Relaxed crystal structures

TlBi2 (Cmmm), relaxed in r2SCAN:
{"group": "Cmmm", "cell": {"a": 5.667, "b": 10.01, "c": 3.384}, "sites": [["Tl", "2a", 0, 0, 0], ["Bi", "4j", 0, 0.3334, 0.5]]}

TlBi2 (Cmmm), relaxed in PBEsol:
{"group": "Cmmm", "cell": {"a": 5.581, "b": 9.869, "c": 3.332}, "sites": [["Tl", "2a", 0, 0, 0], ["Bi", "4j", 0, 0.334, 0.5]]}

CaSi2 (Cmmm), relaxed in r2SCAN:
{"group": "Cmmm", "cell": {"a": 3.87, "b": 7.466, "c": 4.298}, "sites": [["Ca", "2a", 0, 0, 0], ["Si", "4j", 0, 0.3388, 0.5]]}

CaSn2 (Imma), relaxed in r2SCAN:
{"group": "Imma", "cell": {"a": 4.747, "b": 7.284, "c": 9.957}, "sites": [["Ca", "4e", 0, 0.25, 0.0735], ["Sn", "8h", 0, 0.0471, 0.6484]]}

Ga (Imma), relaxed in r2SCAN:
{"group": "Imma", "cell": {"a": 3.969, "b": 6.173, "c": 9.301}, "sites": [["Ga", "4e", 0, 0.25, 0.1177], ["Ga", "8h", 0, 0.0448, 0.6398]]}

In2Bi (Imma), relaxed in r2SCAN:
{"group": "Imma", "cell": {"a": 4.754, "b": 6.613, "c": 11.435}, "sites": [["Bi", "4e", 0, 0.25, 0.0665], ["In", "8h", 0, 0.0218, 0.661]]}

SrSn2 (Imma), relaxed in r2SCAN:
{"group": "Imma", "cell": {"a": 4.708, "b": 7.83, "c": 10.214}, "sites": [["Sr", "4e", 0, 0.25, 0.0636], ["Sn", "8h", 0, 0.0534, 0.6574]]}

KSn2 (Imma), relaxed in r2SCAN:
{"group": "Imma", "cell": {"a": 5.05, "b": 8.138, "c": 9.579}, "sites": [["K", "4e", 0, 0.25, 0.071], ["Sn", "8h", 0, 0.0688, 0.6581]]}

NaPb2 (P6/mmm), relaxed in r2SCAN:
{"group": "P6/mmm", "cell": {"a": 5.524, "c": 3.393}, "sites": [["Na", "1a", 0, 0, 0], ["Pb", "2d", "1/3", "2/3", 0.5]]}

LaIn2 (Imma), relaxed in PBEsol:
{"group": "Imma", "cell": {"a": 4.755, "b": 7.588, "c": 9.074}, "sites": [["La", "4e", 0, 0.25, 0.056], ["In", "8h", 0, 0.0505, 0.6604]]}

Hg2Pb (Cmmm), relaxed in r2SCAN:
{"group": "Cmmm", "cell": {"a": 4.837, "b": 9.847, "c": 3.375}, "sites": [["Hg", "4i", 0, 0.1643, 0], ["Pb", "2c", 0.5, 0, 0.5]]}

SrPb2 (Imma), relaxed in r2SCAN:
{"group": "Imma", "cell": {"a": 5.228, "b": 7.875, "c": 10.028}, "sites": [["Sr", "4e", 0, 0.25, 0.0545], ["Pb", "8h", 0, 0.0457, 0.6583]]}

KPb2 (Imma), relaxed in PBEsol:
{"group": "Imma", "cell": {"a": 5.387, "b": 8.218, "c": 9.512}, "sites": [["K", "4e", 0, 0.25, 0.0578], ["Pb", "8h", 0, 0.061, 0.6596]]}

LiGa2 (Imma), relaxed in PBEsol:
{"group": "Imma", "cell": {"a": 4.268, "b": 6.315, "c": 7.477}, "sites": [["Li", "4e", 0, 0.25, 0.0284], ["Ga", "8h", 0, 0.0284, 0.6648]]}

NaIn2 (Imma), relaxed in r2SCAN:
{"group": "Imma", "cell": {"a": 4.911, "b": 7.619, "c": 8.732}, "sites": [["Na", "4e", 0, 0.25, 0.0454], ["In", "8h", 0, 0.0468, 0.6623]]}
